Relaxed structures: Fm-3m SrS(100) on Fd-3m Si(100)

4 cells of SrS(100) on 5 of Si(100), with [01-1] along [01-3]; the film is strained by +0.8% and +0.8% in the plane and +0.0% along its normal. The learned potential PET-MAD placed the film on the substrate, for up to three pairs of terminations. DFT then relaxed up to 6 Å on each side of the interface, with the rest of the substrate held and the rest of the film rigid, and the same atoms of each slab alone.

The interface (10 H, 24 S, 85 Si and 24 Sr atoms), relaxed in r2SCAN+rVV10:
143
Lattice="3.8403 7.6806 0 -7.6806 3.8403 0 0 0 53.76" pbc="T T F"
H -1.918 1.659 6.601
H -5.758 5.5 6.601
H -1.918 5.5 6.601
H 1.923 5.5 6.601
H -1.918 9.34 6.601
H -5.766 3.691 7.751
H -1.926 3.691 7.751
H -5.766 7.531 7.751
H -1.926 7.531 7.751
H 1.915 7.531 7.751
Si -1.921 2.223 7.975
Si -5.761 6.063 7.975
Si -1.92 6.063 7.975
Si 1.92 6.063 7.975
Si -1.921 9.904 7.975
Si -0.001 1.895 9.266
Si -3.842 5.736 9.266
Si -0.001 5.736 9.266
Si -3.842 9.576 9.266
Si -0.001 9.576 9.266
Si -3.84 3.818 10.623
Si 0 3.818 10.623
Si -3.84 7.658 10.623
Si 0 7.658 10.623
Si -3.84 11.498 10.623
Si -5.761 3.842 11.979
Si -1.921 3.842 11.979
Si 1.92 3.842 11.979
Si -1.921 7.683 11.979
Si 1.92 7.683 11.979
Si -1.92 1.92 13.333
Si -5.76 5.76 13.333
Si -1.92 5.76 13.333
Si 1.92 5.76 13.333
Si -1.92 9.601 13.333
Si -3.84 1.92 14.691
Si 0 1.92 14.691
Si -3.84 5.76 14.691
Si 0 5.76 14.691
Si -3.84 9.601 14.691
Si 0 0 16.049
Si -3.84 3.84 16.049
Si 0 3.84 16.049
Si -3.84 7.681 16.049
Si 0 7.681 16.049
Si -5.76 3.84 17.407
Si -1.92 3.84 17.407
Si 1.92 3.84 17.407
Si -1.92 7.681 17.407
Si 1.92 7.681 17.407
Si -1.92 1.92 18.764
Si -5.76 5.76 18.764
Si -1.92 5.76 18.764
Si 1.92 5.76 18.764
Si -1.92 9.601 18.764
Si -3.84 1.92 20.122
Si 0 1.92 20.122
Si -3.84 5.76 20.122
Si 0 5.76 20.122
Si -3.84 9.601 20.122
Si 0 0 21.48
Si -3.84 3.84 21.48
Si 0 3.84 21.48
Si -3.84 7.681 21.48
Si 0 7.681 21.48
Si -5.76 3.84 22.837
Si -1.92 3.84 22.837
Si 1.92 3.84 22.837
Si -1.92 7.681 22.837
Si 1.92 7.681 22.837
Si -1.92 1.92 24.195
Si -5.76 5.76 24.195
Si -1.92 5.76 24.195
Si 1.92 5.76 24.195
Si -1.92 9.601 24.195
Si -3.832 2.002 25.526
Si 0.002 5.806 25.529
Si -3.854 9.534 25.543
Si 0.022 1.87 25.56
Si -3.862 5.762 25.618
Si 0.033 3.858 26.836
Si -0.001 7.78 26.828
Si -3.82 11.415 26.905
Si -3.891 3.835 27.011
Si -3.88 7.682 27.013
Si -1.875 3.881 28.244
Si -1.873 7.745 28.226
Si 1.898 7.689 28.217
Si -5.837 3.707 28.394
Si 1.831 3.88 28.368
Si -0.99 1.95 29.114
Si -1.292 5.815 29.367
Si -6.362 5.712 29.493
Si 1.099 5.922 29.562
Si -1.343 9.444 29.732
S 1.543 6.515 31.717
S -2.361 8.754 31.843
Sr -5.233 7.462 31.948
Sr -7.032 3.952 32.003
Sr -3.223 1.994 32.071
S -0.482 2.908 32.313
S -4.194 4.739 32.338
Sr -1.449 5.681 32.327
S -3.3 1.826 35.115
S -7.16 3.8 35.091
Sr 1.529 6.668 35.142
S -5.192 7.672 35.077
Sr -2.336 8.655 35.086
Sr -0.406 2.842 35.166
Sr -4.263 4.766 35.176
S -1.345 5.791 35.214
Sr -3.285 1.898 38.136
S -0.405 2.858 38.136
Sr -7.125 3.818 38.136
S -4.245 4.778 38.136
Sr -1.365 5.738 38.136
S 1.515 6.698 38.136
Sr -5.205 7.658 38.136
S -2.325 8.618 38.136
S -3.285 1.898 41.147
Sr -0.405 2.858 41.147
S -7.125 3.818 41.147
Sr -4.245 4.778 41.147
S -1.365 5.738 41.147
Sr 1.515 6.698 41.147
S -5.205 7.658 41.147
Sr -2.325 8.618 41.147
S -0.404 2.861 44.147
S -4.244 4.781 44.147
S 1.517 6.701 44.147
S -2.324 8.621 44.147
Sr -3.281 1.901 44.161
Sr -7.121 3.821 44.161
Sr -1.361 5.741 44.161
Sr -5.201 7.661 44.161
S -3.284 1.899 47.139
Sr -0.404 2.858 47.093
S -7.125 3.819 47.139
Sr -4.245 4.778 47.093
S -1.364 5.739 47.139
Sr 1.516 6.699 47.093
S -5.205 7.659 47.139
Sr -2.324 8.619 47.093

The strained slab of Fm-3m SrS(100) alone (24 S and 24 Sr atoms), relaxed in r2SCAN+rVV10:
48
Lattice="3.8403 7.6806 0 -7.6806 3.8403 0 0 0 28.8" pbc="T T F"
Sr -3.242 1.968 6.949
S -0.362 2.928 6.9
Sr -7.081 3.888 6.949
S -4.202 4.851 6.9
Sr -1.321 5.809 6.948
S 1.56 6.772 6.904
S -2.282 8.688 6.899
Sr -5.161 7.73 6.95
S -3.243 1.971 9.898
Sr -0.362 2.93 9.88
S -7.084 3.891 9.898
Sr -4.202 4.85 9.881
S -1.323 5.81 9.898
Sr 1.558 6.77 9.88
S -5.163 7.731 9.898
Sr -2.282 8.69 9.881
Sr -3.242 1.969 12.898
S -0.362 2.929 12.898
Sr -7.082 3.889 12.898
S -4.202 4.849 12.898
Sr -1.322 5.809 12.898
S 1.558 6.769 12.898
Sr -5.162 7.729 12.898
S -2.282 8.69 12.898
S -3.242 1.969 15.909
Sr -0.362 2.929 15.909
S -7.082 3.889 15.909
Sr -4.202 4.849 15.909
S -1.322 5.809 15.909
Sr 1.558 6.769 15.909
S -5.162 7.729 15.909
Sr -2.282 8.69 15.909
Sr -3.238 1.972 18.923
S -0.36 2.932 18.909
Sr -7.078 3.892 18.923
S -4.201 4.852 18.909
Sr -1.318 5.813 18.923
S 1.56 6.772 18.909
Sr -5.158 7.733 18.923
S -2.281 8.693 18.909
S -3.241 1.97 21.901
Sr -0.361 2.929 21.855
S -7.082 3.89 21.901
Sr -4.201 4.85 21.855
S -1.321 5.81 21.901
Sr 1.559 6.77 21.855
S -5.162 7.73 21.901
Sr -2.281 8.69 21.855
